Relaxed structures from a DFT study of an As dangling bond (backed by two Ga and one Al) near the interface of Al2O3 on As-terminated GaAs(001)

They can include metastable forms and reference structures, such as a clean host or a free molecule. Learned potentials proposed many of the starting structures, and made any amorphous part.

A reaction's end (Al56As56Ga48H5O78, net moment 1 μB), relaxed in HSE06:
243
Lattice="11.3358 0 0 0 11.3358 0 -0.0883 -0.3394 31.3893" pbc="T T T"
As 3.596 3.516 0.246
As 10.325 4.238 0.156
As 0.988 6.407 0.193
As 0.819 0.416 0.369
As 7.385 7.356 0.401
As 10.297 10.032 0.552
As 4.795 10.182 0.741
As 6.506 0.583 0.931
Ga 8.52 5.396 1.489
Ga 11.205 2.55 1.644
Ga 2.6 5.272 1.63
Ga 0.041 8.011 1.722
Ga 5.327 2.688 1.757
Ga 5.753 8.206 1.944
Ga 2.703 11.039 1.893
Ga 8.522 10.926 2.073
As 7.039 3.981 2.995
As 4.128 6.728 3.056
As 9.88 1.195 3.247
As 1.322 3.856 3.2
As 9.825 6.742 3.159
As 1.384 9.475 3.216
As 4.088 1.177 3.296
As 7.086 9.551 3.469
Ga 5.604 5.356 4.49
Ga 8.378 2.594 4.583
Ga 11.241 5.309 4.569
Ga 2.806 8.09 4.628
Ga 11.304 10.994 4.596
Ga 2.706 2.559 4.728
Ga 8.516 8.084 4.748
Ga 5.57 11.061 4.682
As 7.022 1.142 6.041
As 9.823 3.939 6.038
As 4.217 3.973 6.022
As 1.351 6.701 6.021
As 6.992 6.698 6.048
As 4.173 9.573 6.042
As 1.335 1.062 6.08
As 9.909 9.595 6.063
Ga 8.45 11.019 7.447
Ga 5.602 2.545 7.458
Ga 11.237 2.492 7.458
Ga 2.781 5.339 7.472
Ga 8.419 5.321 7.487
Ga -0.021 8.152 7.452
Ga 5.609 8.171 7.454
Ga 2.77 10.987 7.488
As 4.205 1.098 8.866
As 9.848 1.082 8.9
As 1.35 3.9 8.866
As 7.016 3.913 8.91
As 4.192 6.77 8.888
As 9.865 6.757 8.86
As 1.366 9.553 8.896
As 7.036 9.589 8.864
Ga 2.779 2.496 10.298
Ga 8.433 2.497 10.324
Ga 11.266 5.325 10.281
Ga 5.617 5.363 10.304
Ga 2.782 8.165 10.333
Ga 8.455 8.165 10.288
Ga 5.637 11.032 10.288
Ga 11.268 10.963 10.295
As 1.366 1.041 11.681
As 4.202 3.947 11.702
As 9.817 3.958 11.72
As 1.358 6.71 11.719
As 7.06 6.748 11.733
As 4.214 9.621 11.696
As 9.84 9.566 11.737
As 7.058 1.071 11.759
Ga 11.229 2.457 13.016
Ga 5.662 2.574 13.108
Ga 11.236 8.091 13.115
Ga 5.663 8.23 13.08
Ga 2.81 11.017 13.149
Ga 2.78 5.317 13.169
Ga 8.423 5.339 13.25
Ga 8.467 10.983 13.222
As 1.339 3.773 14.441
As 9.933 1.095 14.55
As 4.238 1.197 14.496
As 4.277 6.818 14.499
As 1.359 9.499 14.464
As 7.017 9.544 14.627
As 7.016 3.89 14.692
As 9.884 6.736 14.675
Ga 11.207 5.042 15.908
Ga 2.813 8.18 15.913
Ga 0.091 10.976 15.914
Ga 5.645 11.139 15.914
Ga 2.777 2.502 16
Ga 5.474 5.317 16.026
Ga 8.52 2.433 16.094
Ga 8.523 8.231 16.136
As 1.909 6.07 16.998
As 3.677 10.208 17.151
As 9.539 10.176 17.153
As 1.845 0.604 17.406
As 3.675 4.364 17.435
As 10.129 3.581 17.507
As 7.055 6.673 17.509
As 7.027 1.023 17.558
H 5.93 2.108 17.74
H 1.442 6.337 18.411
Al 8.711 5.201 18.595
Al 10.044 9.832 19.413
Al 4.245 10.246 19.495
O 9.751 6.104 19.696
Al 6.404 7.38 19.726
O 10.908 8.324 19.948
O 5.067 8.711 20.002
O 5.313 0.27 20.091
O 8.415 10.121 20.12
O 8.201 4.331 20.157
O 2.242 7.47 20.242
O 2.579 10.29 20.172
Al 7.282 0.12 20.276
O 2.742 1.978 20.264
Al 1.494 0.557 20.404
O 5.495 3.231 20.419
Al 1.198 9.058 20.394
O 0.072 10.64 20.417
O 5.139 6.242 20.458
O 8.275 1.591 20.556
Al 4.457 1.779 20.572
O 0.276 1.949 20.612
O 0.374 4.62 20.625
Al 3.951 7.536 20.703
Al 7.265 3.056 20.809
O 2.86 4.667 20.817
Al 1.567 5.892 20.805
O 7.755 7.737 20.79
Al 1.549 3.254 20.945
Al 9.903 4.752 20.925
Al 9.603 7.412 20.918
Al 4.61 4.679 21.133
Al 9.999 1.651 21.284
Al 7.887 9.233 21.85
O 9.71 3.259 22.061
O 9.619 8.893 22.138
O 7.221 10.913 22.109
O 9.757 6.048 22.175
O 1.075 9.035 22.166
O 1.8 0.609 22.275
O 4.421 1.687 22.342
O 3.786 7.711 22.436
Al 10.948 10.11 22.371
O 10.156 0.389 22.49
O 1.347 6.356 22.518
O 7.032 2.895 22.584
O 4.875 4.498 22.847
O 1.499 3.438 22.892
Al 3.429 0.38 23.016
Al 2.095 7.902 23.011
O 4.155 10.229 22.954
O 6.7 8.52 23.161
Al 4.96 8.801 23.265
Al 5.47 2.605 23.431
Al 8.587 3.056 23.412
Al 1.374 1.789 23.553
Al 7.534 0.219 23.736
Al 1.334 5.053 23.717
Al 9.559 5.926 23.903
O 8.66 1.54 24.219
O 11.224 10.318 24.174
O 6.036 0.926 24.353
O 8.512 4.502 24.363
Al 10.067 0.395 24.505
O 2.765 1.127 24.487
O 8.772 7.385 24.455
O -0.011 1.781 24.581
Al 4.639 5.042 24.578
O 2.807 5.594 24.569
O 8.676 10.409 24.551
O 11.119 5.368 24.658
O 2.084 8.468 24.666
Al 6.765 7.661 24.811
O 5.012 3.313 24.948
O 4.953 8.238 24.935
O 6.309 5.929 25.002
Al 9.136 8.883 25.33
Al 0.803 9.508 25.38
Al 7.519 4.893 25.83
Al 3.507 9.001 25.799
O 4.271 10.594 25.943
Al 5.631 0.365 25.985
Al 2.881 0.531 26.171
Al 0.01 1.97 26.347
O 7.595 8.512 26.26
O 10.751 8.747 26.273
Al 2.791 6.035 26.355
O 1.938 10.332 26.373
O 10.331 0.512 26.489
O 4.198 5.034 26.465
Al 10.852 5.13 26.51
O 8.976 5.612 26.617
Al 4.777 3.384 26.722
O 4.484 1.512 26.828
O 1.722 1.84 26.809
O 7.002 0.058 26.92
O 10.641 3.443 26.927
O 1.209 5.592 26.915
O 6.596 3.835 26.969
O 3.205 7.683 26.961
Al 7.732 8.404 27.987
Al 11.143 8.691 28.085
Al 10.35 0.323 28.254
O 3.813 3.152 28.407
Al 8.868 5.669 28.412
Al 1.747 2.34 28.544
O 10.623 5.486 28.462
O 7.444 6.749 28.525
Al 6.957 0.135 28.631
O 1.06 7.612 28.646
O 9.431 8.63 28.596
Al 4.474 1.404 28.736
O 11.21 1.776 28.736
Al 6.859 3.577 28.733
O 0.21 10.348 28.652
Al 1.104 5.724 28.847
Al 2.975 7.709 28.757
Al 10.59 3.542 28.94
O 8.546 4.012 28.914
O 5.159 -0.233 28.998
O 6.277 1.932 28.988
O 8.823 0.053 29.102
O 2.683 0.889 29.064
O 1.109 3.886 29.064
O 2.951 5.896 29.054
O 7.146 9.558 29.206
O 4.854 7.814 29.285
O 5.7 4.859 29.404
O 2.941 9.437 29.362
Al 3.935 4.484 29.623
Al 1.757 10.753 29.556
Al 6.102 6.584 29.749
Al 4.74 9.562 29.74
Al 8.828 9.768 29.926
H 9.781 6.31 30.234
H 9.113 6.647 30.384
H 6.792 0.41 30.862

A reaction's end (Al56As56Ga48H5O78, net moment 1 μB), relaxed in HSE06:
243
Lattice="11.3358 0 0 0 11.3358 0 -0.0883 -0.3394 31.3893" pbc="T T T"
As 10.174 3.989 0.167
As 3.589 3.579 0.28
As 7.508 7.299 0.307
As 1.05 0.457 0.42
H 11.239 5.031 0.41
As 1.815 7.219 0.358
As 10.265 10.058 0.5
As 4.89 10.157 0.72
As 6.561 0.598 0.904
Ga 8.514 5.398 1.536
Ga 0.055 2.446 1.657
Ga 5.373 2.701 1.727
Ga 2.791 5.393 1.712
Ga 0.068 8.204 1.777
Ga 5.913 8.208 1.893
Ga 2.859 11.09 1.896
Ga 8.583 10.928 2.034
As 7.084 3.967 3.016
As 9.929 6.747 3.116
As 4.3 6.791 3.126
As 9.956 1.189 3.241
As 1.398 3.93 3.159
As 4.208 1.208 3.321
As 1.487 9.575 3.265
As 7.169 9.572 3.458
Ga 5.713 5.374 4.54
Ga 8.473 2.595 4.579
Ga 11.317 5.333 4.576
Ga 2.89 8.142 4.642
Ga 0.05 11.046 4.626
Ga 2.785 2.608 4.696
Ga 8.615 8.108 4.715
Ga 5.667 11.075 4.696
As 4.288 3.997 6.03
As 9.895 3.964 6.039
As 1.434 6.728 6.016
As 1.417 1.125 6.082
As 7.114 1.156 6.05
As 7.104 6.734 6.058
As 4.254 9.61 6.062
As 9.991 9.613 6.061
Ga 11.308 2.526 7.467
Ga 5.674 2.557 7.455
Ga 8.5 5.342 7.499
Ga 2.85 5.363 7.477
Ga 0.054 8.171 7.451
Ga 5.689 8.194 7.457
Ga 2.838 11.027 7.489
Ga 8.529 11.03 7.454
As 4.272 1.125 8.874
As 9.919 1.103 8.902
As 1.415 3.93 8.877
As 7.08 3.934 8.908
As 4.261 6.794 8.888
As 9.939 6.78 8.868
As 1.431 9.584 8.891
As 7.105 9.61 8.873
Ga 2.837 2.517 10.303
Ga 8.49 2.513 10.322
Ga -0.01 5.345 10.291
Ga 5.674 5.377 10.305
Ga 2.84 8.187 10.327
Ga 8.515 8.179 10.293
Ga -0.009 10.98 10.298
Ga 5.695 11.048 10.291
As 1.419 1.06 11.684
As 4.254 3.967 11.707
As 9.868 3.975 11.722
As 1.411 6.735 11.721
As 7.113 6.763 11.736
As 4.264 9.64 11.697
As 9.892 9.585 11.74
As 7.11 1.091 11.759
Ga 11.271 2.468 13.017
Ga 5.706 2.585 13.109
Ga 11.277 8.104 13.116
Ga 5.706 8.24 13.077
Ga 2.821 5.332 13.168
Ga 2.853 11.029 13.151
Ga 8.509 10.995 13.221
Ga 8.467 5.35 13.252
As 1.375 3.788 14.442
As 4.276 1.209 14.496
As 4.311 6.832 14.496
As 1.395 9.512 14.464
As 9.969 1.107 14.55
As 7.05 9.559 14.626
As 7.054 3.903 14.693
As 9.92 6.751 14.68
Ga 11.235 5.05 15.91
Ga 2.843 8.187 15.911
Ga 0.119 10.985 15.913
Ga 5.671 11.146 15.916
Ga 2.807 2.508 15.997
Ga 5.5 5.326 16.018
Ga 8.546 2.437 16.095
Ga 8.546 8.244 16.136
As 1.942 6.072 16.994
As 3.696 10.215 17.149
As 9.558 10.192 17.149
As 1.867 0.613 17.402
As 3.709 4.367 17.432
As 10.143 3.595 17.51
As 7.052 6.692 17.505
As 7.041 1.034 17.562
H 5.943 2.119 17.734
H 1.483 6.335 18.41
Al 8.69 5.198 18.576
Al 10.018 9.832 19.413
Al 4.216 10.24 19.499
O 9.72 6.1 19.684
Al 6.367 7.375 19.723
O 10.876 8.319 19.95
O 5.034 8.706 20.011
O 5.287 0.265 20.09
O 8.173 4.314 20.135
O 8.385 10.109 20.114
O 2.209 7.467 20.246
O 2.548 10.283 20.175
Al 7.254 0.109 20.27
O 2.705 1.966 20.271
Al 1.461 0.547 20.415
O 5.459 3.222 20.415
Al 1.165 9.053 20.401
O 0.041 10.633 20.423
O 5.1 6.237 20.455
O 8.245 1.578 20.562
Al 4.422 1.769 20.571
O 0.24 1.938 20.609
O 0.338 4.609 20.623
Al 3.916 7.533 20.713
Al 7.232 3.045 20.796
O 2.819 4.656 20.812
Al 1.529 5.885 20.793
O 7.714 7.727 20.794
Al 1.511 3.241 20.944
Al 9.867 4.739 20.906
Al 9.565 7.408 20.904
Al 4.571 4.67 21.12
Al 9.968 1.638 21.287
Al 7.847 9.22 21.854
O 9.674 3.25 22.057
O 9.579 8.882 22.139
O 7.186 10.9 22.106
O 9.709 6.039 22.151
O 1.038 9.028 22.175
O 1.752 0.599 22.287
O 4.377 1.678 22.34
O 3.742 7.701 22.446
Al 10.908 10.097 22.382
O 10.128 0.382 22.501
O 1.303 6.347 22.508
O 6.991 2.885 22.573
O 4.827 4.494 22.837
O 1.45 3.415 22.892
Al 3.383 0.377 23.023
Al 2.049 7.889 23.022
O 4.109 10.225 22.959
O 6.648 8.513 23.171
Al 4.906 8.796 23.281
Al 5.429 2.596 23.423
Al 8.545 3.037 23.399
Al 1.316 1.77 23.573
Al 7.489 0.205 23.735
Al 1.291 5.034 23.69
Al 9.499 5.917 23.865
O 8.615 1.527 24.219
O 11.164 10.286 24.191
O 5.99 0.916 24.345
O 8.459 4.492 24.339
Al 10.017 0.375 24.524
O 2.719 1.119 24.496
O 8.736 7.37 24.451
O -0.059 1.754 24.619
Al 4.58 5.034 24.566
O 11.058 5.333 24.607
O 2.747 5.585 24.566
O 8.625 10.393 24.553
O 2.027 8.441 24.683
Al 6.707 7.655 24.814
O 4.965 3.309 24.935
O 6.256 5.922 24.995
O 4.894 8.229 24.951
Al 9.096 8.869 25.333
Al 0.746 9.484 25.402
Al 7.463 4.875 25.798
Al 3.445 8.991 25.83
Al 5.585 0.352 25.977
O 4.223 10.583 25.954
Al 2.832 0.522 26.18
O 7.55 8.484 26.253
O 10.699 8.728 26.303
Al -0.053 1.927 26.399
Al 10.775 5.086 26.413
Al 2.73 6.034 26.354
O 1.892 10.319 26.374
O 10.27 0.467 26.516
O 4.131 5.019 26.456
O 8.953 5.57 26.587
Al 4.72 3.372 26.706
O 4.445 1.51 26.812
O 1.673 1.84 26.809
O 6.962 0.046 26.903
O 10.589 3.437 26.932
O 6.55 3.824 26.943
O 1.105 5.585 26.864
O 3.132 7.667 26.993
Al 7.685 8.35 27.976
Al 11.076 8.667 28.132
Al 10.288 0.258 28.294
O 3.746 3.132 28.402
Al 8.805 5.604 28.365
Al 1.727 2.336 28.542
O 7.404 6.684 28.493
Al 6.916 0.096 28.616
O 10.531 5.478 28.603
O 9.36 8.58 28.615
Al 4.44 1.379 28.713
O 11.14 1.75 28.708
Al 6.803 3.545 28.704
Al 1.033 5.685 28.72
O 0.987 7.558 28.672
O 0.189 10.318 28.688
Al 2.922 7.676 28.824
Al 10.524 3.514 28.93
O 8.496 3.952 28.892
O 5.127 -0.249 28.984
O 2.664 0.875 29.014
O 6.229 1.912 28.967
O 2.857 5.833 28.998
O 8.745 -0.04 29.118
O 1.034 3.873 29.064
O 7.022 9.477 29.174
O 4.805 7.737 29.31
O 2.946 9.428 29.339
O 5.653 4.821 29.37
Al 3.89 4.468 29.611
Al 1.766 10.745 29.571
Al 4.769 9.514 29.709
Al 6.076 6.528 29.754
Al 8.691 9.654 30
H 6.862 0.424 30.838
H 0.79 5.999 30.894
